Relaxed structures from a DFT study of Cd on Ir's site in Ir (Fm-3m)

They can include metastable forms and reference structures, such as a clean host or a free molecule. Learned potentials proposed many of the starting structures, and made any amorphous part.

A periodic cell (CdIr215), relaxed in r2SCAN:
216
Lattice="0 11.5368 11.5368 11.5368 0 11.5368 11.5368 11.5368 0" pbc="T T T"
Cd 0 0 0
Ir 1.957 1.957 0
Ir 3.858 3.858 0
Ir 5.768 5.768 0
Ir 7.679 7.679 0
Ir 9.58 9.58 0
Ir 3.848 1.925 1.925
Ir 1.925 3.848 1.925
Ir 5.771 3.846 1.925
Ir 3.846 5.771 1.925
Ir 7.691 5.766 1.925
Ir 5.766 7.691 1.925
Ir 9.612 7.688 1.925
Ir 7.688 9.612 1.925
Ir 1.957 0 1.957
Ir 0 1.957 1.957
Ir 11.537 9.58 1.957
Ir 9.58 11.537 1.957
Ir 1.925 1.925 3.848
Ir 5.771 1.925 3.846
Ir 3.845 3.845 3.845
Ir 7.691 3.846 3.846
Ir 1.925 5.771 3.846
Ir 5.768 5.768 3.846
Ir 9.612 5.766 3.846
Ir 3.846 7.691 3.846
Ir 7.691 7.691 3.845
Ir 5.766 9.612 3.846
Ir 9.612 9.612 3.848
Ir 13.462 9.612 3.848
Ir 11.537 11.537 3.831
Ir 9.612 13.462 3.848
Ir 3.858 0 3.858
Ir 0 3.858 3.858
Ir 11.537 7.679 3.858
Ir 7.679 11.537 3.858
Ir 5.768 0 5.768
Ir 3.846 1.925 5.771
Ir 7.691 1.925 5.766
Ir 1.925 3.846 5.771
Ir 5.768 3.846 5.768
Ir 9.612 3.846 5.766
Ir 0 5.768 5.768
Ir 3.846 5.768 5.768
Ir 7.691 5.768 5.768
Ir 11.537 5.768 5.768
Ir 1.925 7.691 5.766
Ir 5.768 7.691 5.768
Ir 9.612 7.691 5.771
Ir 13.461 7.691 5.771
Ir 3.846 9.612 5.766
Ir 7.691 9.612 5.771
Ir 11.537 9.614 5.769
Ir 15.383 9.612 5.771
Ir 5.768 11.537 5.768
Ir 9.614 11.537 5.769
Ir 13.459 11.537 5.769
Ir 7.691 13.461 5.771
Ir 11.537 13.459 5.769
Ir 9.612 15.383 5.771
Ir 7.679 0 7.679
Ir 5.766 1.925 7.691
Ir 9.612 1.925 7.688
Ir 3.846 3.846 7.691
Ir 7.691 3.845 7.691
Ir 11.537 3.858 7.679
Ir 1.925 5.766 7.691
Ir 5.768 5.768 7.691
Ir 9.612 5.771 7.691
Ir 13.461 5.771 7.691
Ir 0 7.679 7.679
Ir 3.845 7.691 7.691
Ir 7.691 7.691 7.691
Ir 11.537 7.693 7.693
Ir 15.383 7.691 7.691
Ir 1.925 9.612 7.688
Ir 5.771 9.612 7.691
Ir 9.615 9.615 7.691
Ir 13.459 9.615 7.691
Ir 17.303 9.612 7.691
Ir 3.858 11.537 7.679
Ir 7.693 11.537 7.693
Ir 11.537 11.537 7.692
Ir 15.381 11.537 7.693
Ir 5.771 13.461 7.691
Ir 9.615 13.459 7.691
Ir 13.459 13.459 7.691
Ir 7.691 15.383 7.691
Ir 11.537 15.381 7.693
Ir 9.612 17.303 7.691
Ir 9.58 0 9.58
Ir 7.688 1.925 9.612
Ir 11.537 1.957 9.58
Ir 5.766 3.846 9.612
Ir 9.612 3.848 9.612
Ir 13.462 3.848 9.612
Ir 3.846 5.766 9.612
Ir 7.691 5.771 9.612
Ir 11.537 5.769 9.614
Ir 15.383 5.771 9.612
Ir 1.925 7.688 9.612
Ir 5.771 7.691 9.612
Ir 9.615 7.691 9.615
Ir 13.459 7.691 9.615
Ir 17.303 7.691 9.612
Ir 0 9.58 9.58
Ir 3.848 9.612 9.612
Ir 7.691 9.615 9.615
Ir 11.537 9.614 9.614
Ir 15.382 9.615 9.615
Ir 19.225 9.612 9.612
Ir 1.957 11.537 9.58
Ir 5.769 11.537 9.614
Ir 9.614 11.537 9.614
Ir 13.459 11.537 9.614
Ir 17.305 11.537 9.614
Ir 3.848 13.462 9.612
Ir 7.691 13.459 9.615
Ir 11.537 13.459 9.614
Ir 15.382 13.459 9.615
Ir 5.771 15.383 9.612
Ir 9.615 15.382 9.615
Ir 13.459 15.382 9.615
Ir 7.691 17.303 9.612
Ir 11.537 17.305 9.614
Ir 9.612 19.225 9.612
Ir 9.58 1.957 11.537
Ir 11.537 3.831 11.537
Ir 7.679 3.858 11.537
Ir 5.768 5.768 11.537
Ir 9.614 5.769 11.537
Ir 13.459 5.769 11.537
Ir 3.858 7.679 11.537
Ir 7.693 7.693 11.537
Ir 11.537 7.692 11.537
Ir 15.381 7.693 11.537
Ir 1.957 9.58 11.537
Ir 5.769 9.614 11.537
Ir 9.614 9.614 11.537
Ir 13.459 9.614 11.537
Ir 17.305 9.614 11.537
Ir 3.831 11.537 11.537
Ir 7.692 11.537 11.537
Ir 11.537 11.537 11.537
Ir 15.382 11.537 11.537
Ir 19.243 11.537 11.537
Ir 5.769 13.459 11.537
Ir 9.614 13.459 11.537
Ir 13.459 13.459 11.537
Ir 17.305 13.459 11.537
Ir 7.693 15.381 11.537
Ir 11.537 15.382 11.537
Ir 15.381 15.381 11.537
Ir 9.614 17.305 11.537
Ir 13.459 17.305 11.537
Ir 11.537 19.243 11.537
Ir 9.612 3.848 13.462
Ir 7.691 5.771 13.461
Ir 11.537 5.769 13.459
Ir 5.771 7.691 13.461
Ir 9.615 7.691 13.459
Ir 13.459 7.691 13.459
Ir 3.848 9.612 13.462
Ir 7.691 9.615 13.459
Ir 11.537 9.614 13.459
Ir 15.382 9.615 13.459
Ir 5.769 11.537 13.459
Ir 9.614 11.537 13.459
Ir 13.459 11.537 13.459
Ir 17.305 11.537 13.459
Ir 7.691 13.459 13.459
Ir 11.537 13.459 13.459
Ir 15.382 13.459 13.459
Ir 19.225 13.462 13.462
Ir 9.615 15.382 13.459
Ir 13.459 15.382 13.459
Ir 17.303 15.383 13.461
Ir 11.537 17.305 13.459
Ir 15.383 17.303 13.461
Ir 13.462 19.225 13.462
Ir 9.612 5.771 15.383
Ir 7.691 7.691 15.383
Ir 11.537 7.693 15.381
Ir 5.771 9.612 15.383
Ir 9.615 9.615 15.382
Ir 13.459 9.615 15.382
Ir 7.693 11.537 15.381
Ir 11.537 11.537 15.382
Ir 15.381 11.537 15.381
Ir 9.615 13.459 15.382
Ir 13.459 13.459 15.382
Ir 17.303 13.461 15.383
Ir 11.537 15.381 15.381
Ir 15.383 15.383 15.383
Ir 19.228 15.382 15.382
Ir 13.461 17.303 15.383
Ir 17.305 17.305 15.383
Ir 15.382 19.228 15.382
Ir 9.612 7.691 17.303
Ir 7.691 9.612 17.303
Ir 11.537 9.614 17.305
Ir 9.614 11.537 17.305
Ir 13.459 11.537 17.305
Ir 11.537 13.459 17.305
Ir 15.383 13.461 17.303
Ir 13.461 15.383 17.303
Ir 17.305 15.383 17.305
Ir 15.383 17.305 17.305
Ir 19.227 17.305 17.305
Ir 17.305 19.227 17.305
Ir 9.612 9.612 19.225
Ir 11.537 11.537 19.243
Ir 13.462 13.462 19.225
Ir 15.382 15.382 19.228
Ir 17.305 17.305 19.227
Ir 19.228 19.228 19.228
